Relaxed structures: amorphous Si65La35 oxynitride with 43% N

A learned potential made each cell by melting and quenching, and DFT then relaxed it at 0 K.

A cell of the glass, with its volume free (La14N26O34Si26), relaxed in r2SCAN+rVV10:
100
Lattice="11.0328 0 0 0 11.0328 0 0 0 11.0328" pbc="T T T"
N 2.393 7.635 0.165
O 0.645 5.092 0.526
N 8.262 0.536 0.61
Si 5.206 5.431 0.646
Si 10.128 4.621 0.754
O 4.211 9.401 1.008
Si 5.799 9.768 1.117
N 9.384 8.912 1.324
N 2.165 2.387 1.399
N 9.271 5.947 1.415
Si 3.451 7.998 1.408
O 5.124 4.063 1.582
La 0.256 7.465 1.604
N 4.626 6.764 1.706
La 10.575 10.979 1.694
O 10.241 3.375 1.847
N 5.904 0.19 2.079
Si 7.58 0.737 2.135
La 2.476 4.597 2.077
N 6.668 8.552 2.093
N 7.828 2.414 2.51
Si 8.32 8.947 2.6
O 2.42 8.154 2.664
O 1.853 0.064 2.829
Si 2.483 1.592 2.811
Si 5.872 7.201 2.779
O 6.886 5.884 2.879
Si 8.53 6.03 2.902
Si 9.251 3.127 3.124
O 0.384 9.319 3.279
O 0.642 5.756 3.375
N 8.3 10.586 3.373
Si 4.929 0.001 3.55
O 8.67 7.583 3.611
Si 2.138 9.556 3.615
La 5.934 3.429 3.696
N 4.122 1.539 3.754
N 3.86 9.82 3.772
N 9.11 4.741 3.938
O 3.983 4.994 3.947
O 10.199 2.146 4.04
N 1.897 2.422 4.28
O 5.39 7.323 4.345
Si 10.677 5.338 4.566
O 5.967 10.746 4.837
Si 7.596 0.077 4.965
Si 4.667 5.955 5.045
O 7.63 1.689 5.1
Si 0.396 2.47 5.098
Si 3.243 1.932 5.218
O 1.923 9.178 5.239
O 0.255 4.09 5.448
La 10.653 9.144 5.625
N 5.971 5.041 5.697
O 10.481 6.495 5.674
La 4.186 9.012 5.967
O 4.033 3.078 6.127
O 3.617 6.634 6.053
O 2.878 0.715 6.275
N 8.247 10.454 6.36
N 0.272 1.575 6.473
Si 5.387 3.936 6.818
La 8.142 6.257 6.777
O 9.242 8.218 7.148
La 1.821 5.342 7.167
La 8.606 1.829 7.342
O 6.291 2.715 7.278
Si 1.375 0.673 7.382
O 8.732 4.179 7.719
Si 8.17 9.339 7.659
N 0.483 10.212 7.804
O 4.842 4.799 8.092
N 6.808 8.385 8.078
La 4.606 1.215 8.313
N 4.412 9.923 8.304
O 0.189 4.522 8.52
O 2.439 7.002 8.631
O 2.671 3.762 8.732
N 2.224 0.97 8.829
Si 9.679 4.734 8.961
O 9.223 6.303 8.998
Si 5.552 8.96 9.08
N 8.839 10.058 9.133
Si 10.472 10.701 9.134
O 10.258 1.287 9.165
O 7.084 1.099 9.285
Si 4.082 4.156 9.411
La 2.285 9.622 9.488
O 4.719 7.709 9.791
O 4.896 2.892 9.973
Si 3.298 6.851 9.991
La 1.02 2.674 10.066
Si 7.704 10.902 10.187
N 9.445 3.913 10.416
N 6.396 9.744 10.52
N 3.796 5.324 10.611
La 7.959 7.366 10.628
O 0.221 10.309 10.559
La 7.138 3.114 10.937
N 6.65 5.476 10.88

A cell of the glass, with its volume free (La14N26O34Si26), relaxed in r2SCAN+rVV10:
100
Lattice="11.0616 0 0 0 11.0616 0 0 0 11.0616" pbc="T T T"
O 4.052 3.288 0.145
O 7.486 4.79 0.083
N 2.223 1.135 0.415
O 5.549 8.983 0.369
La 5.341 0.542 0.489
O 10.173 6.904 0.488
N 7.98 1.405 0.614
N 9.354 9.709 0.64
La 9.637 4.161 0.917
N 5.881 6.53 1.374
Si 2.078 8.126 1.492
O 3.671 8.045 1.834
Si 5.344 8.052 1.801
La 5.233 4.33 1.854
O 1.435 9.579 1.888
O 0.614 3.787 2.055
Si 7.862 1.684 2.244
O 1.327 6.928 2.339
N 4.632 0.166 2.606
O 6.49 2.491 2.602
La 2.333 0.761 2.731
O 8.956 5.147 2.771
O 8.044 0.19 2.919
La 10.166 9.577 2.928
O 9.139 2.489 2.953
O 11.018 0.689 3.187
N 5.999 8.768 3.255
O 2.826 3.204 3.488
Si 1.3 3.772 3.487
Si 0.72 6.803 3.825
Si 5.296 10.303 3.829
O 10.178 7.121 3.927
Si 10.171 1.785 4.043
O 4.997 5.226 4.123
Si 8.993 5.867 4.179
N 1.091 5.261 4.447
N 7.47 6.607 4.502
Si 7.111 8.278 4.533
Si 7.934 10.928 4.541
O 1.506 8.03 4.592
N 8.444 9.299 4.566
N 0.244 2.924 4.738
O 4.191 9.615 4.848
N 6.328 0.162 4.962
La 5.201 2.481 5.122
Si 6.278 5.534 5.128
O 2.576 0.518 5.237
N 9.221 0.886 5.197
O 6.961 4.07 5.279
Si 11.047 4.467 5.626
N 9.52 5.109 5.624
La 3.305 5.923 5.605
N 0.017 9.889 6.013
Si 3.426 10.411 6.018
O 6.582 8.446 6.129
Si 1.149 8.689 6.113
O 3.524 3.687 6.374
Si 10.006 0.015 6.49
N 5.526 6.047 6.62
O 2.598 9.151 6.712
La 1.832 2.059 6.842
N 0.653 7.299 6.918
N 4.224 0.173 7.246
N 0.741 4.459 7.202
La 9.422 8.094 7.174
O 8.804 10.36 7.319
O 5.965 2.747 7.362
La 7.974 4.154 7.441
Si 6.366 7.36 7.386
O 10.594 1.249 7.484
La 6.652 0.217 7.669
Si 1.205 6.055 7.835
O 7.778 6.594 7.79
O 2.868 6.125 7.979
O 8.217 1.932 8.305
O 1.843 0.352 8.537
La 4.494 4.056 8.563
N 5.868 8.464 8.612
Si 3.445 0.155 8.734
Si 9.725 1.781 8.836
Si 0.604 4.017 9.02
N 2.086 3.252 9.294
N 10.223 3.278 9.395
N 0.577 5.726 9.411
O 4.065 1.522 9.495
N 10.373 8.304 9.504
La 3.801 7.69 9.599
O 5.506 5.92 9.847
O 3.618 10.03 9.817
O 9.836 0.542 9.919
N 7.212 10.478 10.015
Si 6.641 8.896 10.077
Si 0.283 7.137 10.328
Si 2.851 2.342 10.531
La 0.922 10.401 10.493
N 7.689 7.624 10.579
Si 9.275 8.206 10.845
N 1.717 7.858 10.916
Si 8.561 11.057 10.916
Si 6.722 6.206 10.972

A cell of the glass, with its volume free (La14N26O34Si26), relaxed in r2SCAN+rVV10:
100
Lattice="11.1719 0 0 0 11.1719 0 0 0 11.1719" pbc="T T T"
La 4.605 1.133 0.036
O 7.694 4.754 0.039
O 3.99 8.618 0.161
Si 6.413 3.71 0.456
O 9.825 3.195 0.637
O 7.602 9.79 0.734
N 2.415 5.329 0.803
La 7.955 7.244 0.776
La 0.785 6.862 1.078
N 2.389 10.56 1.131
La 4.483 6.525 1.264
Si 3.787 9.654 1.365
La 9.032 1.157 1.615
La 0.86 3.238 1.696
N 5.075 10.643 1.726
Si 0.749 10.868 1.702
Si 6.694 10.242 2.012
O 6.433 3.585 2.146
N 0.189 1.136 2.279
O 6.702 6.132 2.331
O 3.505 8.68 2.651
O 0.152 5.307 2.759
N 0.582 9.447 2.808
O 7.167 0.369 2.883
O 6.692 8.93 3.066
Si 6.152 4.857 3.194
O 4.558 5.179 3.4
O 10.212 7.461 3.524
Si 2.06 8.847 3.509
O 1.873 7.254 3.683
O 9.172 2.392 3.815
N 9.07 9.857 3.829
Si 10.478 9.035 4.004
Si 10.703 6.009 4.087
Si 7.779 8.945 4.393
La 4.851 10.422 4.472
N 9.328 5.115 4.556
O 6.759 4.774 4.705
N 2.532 9.869 4.719
Si 9.815 3.476 4.802
N 0.337 3.548 5.104
La 3.476 6.346 5.178
La 7.863 0.936 5.335
N 7.621 7.396 5.264
Si 7.957 5.706 5.43
O 4.936 8.024 5.511
O 5.488 1.136 5.578
N 0.427 6.251 5.62
N 6.944 9.794 5.673
N 10.774 8.885 5.811
Si 6.401 8.258 6.227
O 9.177 2.948 6.324
Si 0.662 4.72 6.29
Si 2.379 9.753 6.346
O 9.923 0.333 6.426
Si 0.393 7.599 6.654
O 2.262 4.647 6.771
O 1.989 8.187 6.833
La 0.579 1.87 6.904
Si 10.708 10.214 6.921
O 1.16 10.701 6.91
O 3.758 10.239 7.035
N 8.092 5.283 7.083
Si 9.145 4.074 7.578
O 10.82 4.416 7.575
O 4.161 6.224 7.621
La 4.831 1.31 7.703
O 6.296 8.092 7.835
O 4.785 3.768 7.859
Si 3.499 4.743 7.946
O 2.562 2.275 8.094
O 7.219 1.339 8.165
N 11.02 7.382 8.27
N 10.457 10.053 8.636
La 6.413 5.718 8.832
La 4.071 8.744 8.953
N 8.756 3.451 9.15
N 0.326 1.586 9.252
La 7.603 9.872 9.346
O 2.808 4.88 9.386
O 8.357 7.207 9.401
Si 0.183 8.752 9.354
Si 7.907 1.924 9.542
Si 9.921 6.817 9.51
O 5.522 10.618 9.485
Si 1.995 1.75 9.569
N 2.825 0.248 9.755
Si 10.534 0.331 9.819
N 1.755 8.852 9.88
N 8.926 0.687 10.148
N 10.207 5.565 10.589
O 10.401 8.096 10.571
Si 1.843 10.378 10.644
Si 9.241 4.197 10.676
O 6.095 7.142 10.75
N 6.827 2.238 10.871
N 2.545 2.674 10.94
Si 3.189 4.263 10.873
N 4.918 4.33 11.121
N 0.186 10.731 11.155

A cell of the glass, with its volume free (La14N26O36Si27), relaxed in r2SCAN+rVV10:
103
Lattice="11.2363 0 0 0 11.2363 0 0 0 11.2363" pbc="T T T"
Si 1.39 8.591 0.029
O 10.327 0.784 0.221
Si 2.949 0.008 0.349
O 9.573 3.827 0.392
N 1.372 6.906 0.409
O 6.924 0.134 0.497
O 5.433 9.218 0.464
O 2.569 9.636 0.56
O 0.078 9.133 0.827
O 3.187 4.875 0.988
O 6.894 6.761 1.008
Si 8.252 7.619 1.173
O 9.49 6.591 1.331
O 2.896 0.621 1.85
Si 7.174 0.527 2.08
O 7.381 2.131 2.13
La 10.069 2.212 2.166
La 7.352 4.536 2.19
O 8.723 11.11 2.332
Si 3.748 5.257 2.465
O 7.938 8.622 2.465
O 5.297 5.506 2.627
La 0.224 5.947 2.55
La 5.274 8.357 2.573
O 0.802 3.683 2.784
O 2.983 6.681 2.823
La 1.063 10.163 2.772
N 6.058 11.023 3.133
O 3.314 3.951 3.342
Si 8.758 9.787 3.307
O 11.175 0.857 3.65
La 4.338 1.598 3.632
O 10.208 9.154 3.6
N 3.156 9.304 3.87
N 9.433 3.651 4.019
Si 1.811 3.657 4.06
Si 2.621 7.714 4.128
N 0.973 7.792 4.113
O 7.507 5.466 4.343
N 9.912 6.488 4.371
O 2.08 2.099 4.523
Si 10.651 7.909 4.673
Si 6.366 10.385 4.723
O 6.044 2.592 4.773
Si 9.063 5.137 4.811
O 5.825 8.867 4.79
N 8.134 10.206 4.783
Si 0.758 1.175 5.059
N 1.56 4.785 5.266
N 3.564 6.977 5.336
O 4.063 0.145 5.397
Si 2.931 10.205 5.356
N 1.365 10.891 5.47
Si 9.661 2.879 5.605
N 8.435 1.729 6.009
Si 2.945 5.458 5.963
Si 8.225 0.042 6.095
Si 6.705 1.993 6.093
N 11.151 2.215 6.086
N 4.255 4.429 6.13
N 6.485 0.193 6.175
La 6.254 6.206 6.186
O 10.359 8.516 6.186
N 9.251 4.421 6.416
Si 3.491 7.728 6.923
N 3.066 9.351 6.871
O 7.808 7.813 7.051
Si 9.069 8.718 7.229
O 8.932 10.411 7.296
Si 4.411 3.413 7.444
N 2.505 6.279 7.543
N 6.05 2.678 7.563
La 1.019 3.855 7.743
La 0.727 9.798 7.68
La 4.675 0.1 7.925
N 4.845 7.289 7.861
N 3.286 2.305 8.101
Si 8.822 4.576 8.072
N 7.239 5.161 8.404
O 4.447 4.574 8.7
Si 3.836 6.119 8.698
O 9.82 8.609 8.666
N 8.546 3.01 9.025
Si 6.863 3.513 8.974
N 10.228 4.944 9.031
O 11.011 0.114 9.067
N 6.419 10.194 9.375
O 1.185 8.673 9.66
O 11.226 2.624 9.843
La 6.179 7.671 9.866
Si 9.831 3.565 10.05
O 1.966 4.683 10.018
La 8.767 10.61 10.004
La 10.475 6.981 10.24
Si 0.181 1.051 10.303
O 6.024 3.221 10.327
N 3.868 6.652 10.289
La 3.718 2.922 10.412
N 4.309 0.329 10.659
O 1.736 0.838 10.76
Si 5.705 10.605 10.859
Si 2.556 5.872 10.994
O 8.481 8.428 11.012

A cell of the glass, with its volume free (La14N26O34Si26), relaxed in r2SCAN+rVV10:
100
Lattice="11.1125 0 0 0 11.1125 0 0 0 11.1125" pbc="T T T"
La 9.286 1.349 0.139
O 7.004 2.68 0.054
N 6.235 5.514 0.09
O 8.798 6.928 0.149
O 9.88 10.137 0.095
La 10.809 5.672 0.424
La 0.926 9.539 0.659
O 2.046 5.394 0.84
Si 6.474 3.986 0.935
Si 7.635 6.107 0.93
O 3.585 7.664 0.911
La 7.987 9.26 0.972
O 5.442 9.474 1.122
Si 1.038 1.376 1.514
N 1.504 3.024 1.511
N 4.939 3.489 1.523
N 7.993 4.562 1.605
O 7.768 0.488 1.753
O 0.273 7.611 1.945
O 10.58 1.248 2.062
O 7.175 7.198 2.074
La 5.335 0.591 2.192
N 2.063 0.29 2.416
N 0 5.061 2.923
La 5.051 7.087 2.863
Si 1.342 3.963 2.992
O 9.211 9.505 3.063
Si 4.394 3.644 3.178
Si 0.035 6.733 3.306
N 3.993 2.038 3.636
N 2.929 4.676 3.57
La 9.041 0.63 3.739
Si 2.451 1.387 3.689
O 9.493 7.044 3.729
N 5.726 4.548 3.8
La 8.61 4.795 3.93
O 4.811 9.375 3.939
N 1.181 2.604 4.077
O 6.768 11.09 4.17
Si 8.926 8.48 4.271
O 7.292 8.49 4.549
N 0.923 7.205 4.614
O 3.542 7.161 4.627
La 2.344 9.214 4.743
Si 6.19 9.713 4.729
O 8.737 2.75 4.933
Si 3.055 5.649 5.03
O 1.933 0.525 5.091
Si 5.846 4.805 5.434
Si 0.931 1.821 5.552
O 7.119 5.815 5.64
O 9.705 9.023 5.592
O 4.382 5.304 5.986
O 10.152 5.697 6.116
Si 0.46 6.483 6.088
N 10.594 1.29 6.175
Si 9.133 2.12 6.408
N 1.893 5.423 6.351
O 5.934 9.796 6.361
N 6.138 3.586 6.588
N 4.742 1.131 6.698
N 1.937 2.439 6.823
N 7.799 1.157 6.894
N 3.185 9.664 6.895
Si 6.316 1.939 7.063
Si 4.6 10.523 7.063
N 0.503 7.752 7.249
Si 10.174 8.661 7.212
O 9.457 3.448 7.391
Si 2.084 4.078 7.406
Si 3.455 1.955 7.495
La 8.307 5.718 7.672
O 8.778 7.886 7.713
N 3.644 3.607 8.115
Si 5.344 3.945 8.084
N 10.123 10.074 8.097
La 7.754 10.096 8.189
La 2.681 7.809 8.282
La 0.603 0.406 8.419
O 0.884 4.213 8.536
O 5.861 5.424 8.587
O 5.156 10.584 8.641
N 6.036 2.504 8.736
Si 10.442 3.632 8.705
O 3.044 0.999 8.819
O 10.514 2.173 9.343
O 9.705 4.75 9.581
Si 4.037 0.009 9.78
N 3.649 5.886 9.928
O 7.381 0.428 10.005
Si 5.311 6.273 9.969
N 5.544 7.938 9.959
Si 6.245 1.611 10.16
O 1.429 7.43 10.442
N 3.276 9.733 10.36
N 4.784 1.085 10.842
La 3.158 3.376 10.983
O 0.987 0.798 11.077
Si 2.677 6.581 11.109
Si 4.549 8.776 11.055

A cell of the glass, with its volume free (La14N26O34Si26), relaxed in r2SCAN+rVV10:
100
Lattice="11.08 0 0 0 11.08 0 0 0 11.08" pbc="T T T"
Si 5.045 3.467 0.041
O 8.884 5.551 0.015
La 4.79 7.315 0.044
Si 7.219 5.463 0.072
N 10.756 2.227 0.264
La 11.012 10.458 0.629
Si 7.211 9.834 0.67
O 0.053 8.13 0.945
Si 1.646 7.728 1.04
O 7.947 8.455 1.016
N 2.683 9.111 1.104
O 3.954 3.411 1.281
N 6.344 5.928 1.401
N 0.908 4.422 1.629
Si 10.897 3.13 1.693
La 8.079 1.618 1.755
O 6.635 10.688 1.97
O 3.853 0.264 2.275
O 9.418 3.61 2.438
Si 2.744 10.143 2.443
O 9.573 10.328 2.38
O 4.392 7.327 2.546
La 9.327 7.921 2.639
N 1.744 7.015 2.654
O 1.369 10.94 2.674
Si 5.635 6.276 2.845
O 0.297 2.128 2.881
Si 1.003 5.496 2.922
La 2.621 2.357 3.027
O 6.204 2.584 2.966
O 10.502 5.622 3.567
Si 3.088 7.645 3.583
N 4.94 4.968 3.751
O 3.123 9.289 3.826
Si 9.397 4.371 3.939
O 6.605 7.104 3.876
La 5.784 0.366 3.987
Si 6.183 3.799 4.038
O 2.024 4.77 4.02
O 8.284 1.229 4.123
La 10.586 0.167 4.154
N 7.695 4.697 4.255
O 10.664 8.739 4.512
Si 3.517 5.329 4.73
O 3.887 1.634 4.888
Si 7.36 6.245 5.082
N 3.341 6.963 5.086
O 9.939 3.659 5.277
N 8.652 7.18 5.429
O 5.861 3.098 5.527
O 1.171 2.084 5.686
Si 10.185 7.757 5.717
Si 4.211 2.748 6.045
N 3.461 4.271 5.99
O 6.534 0.341 6.157
La 8.221 2.124 6.246
N 10.149 0.535 6.544
O 6.483 6.03 6.451
N 0.146 6.632 6.504
La 0.966 4.359 6.698
Si 0.688 1.146 6.881
La 3.148 8.996 7.019
O 5.954 9.009 7.145
N 9.967 8.727 7.208
N 1.616 10.866 7.423
Si 6.376 10.544 7.533
Si 9.72 10.346 7.599
N 4.064 2.582 7.679
La 4.768 5.079 7.912
Si 11.034 7.544 7.942
La 7.636 7.6 7.886
N 8.043 10.574 8.17
O 6.553 2.658 8.347
N 5.184 0.079 8.53
N 0.615 1.909 8.539
O 2.328 5.438 8.517
N 1.376 8.117 8.591
Si 5.083 1.758 8.68
O 8.318 4.589 8.763
O 3.902 7.449 8.792
Si 0.989 0.225 8.952
O 9.901 6.803 8.989
Si 2.357 6.938 9.243
N 10.378 10.714 9.204
N 8.905 2.067 9.323
Si 7.634 3.222 9.435
N 10.873 4.284 9.41
Si 8.749 0.319 9.546
Si 9.6 5.319 9.618
Si 10.557 2.628 9.673
O 6.682 6.388 9.863
O 1.834 0.061 10.293
N 4.771 2.03 10.318
O 4.453 4.766 10.263
La 2.099 4.154 10.619
La 4.147 10.926 10.845
N 6.854 3.727 10.92
N 2.26 6.664 10.92
O 5.893 9.384 10.869
N 8.2 11.028 11.044
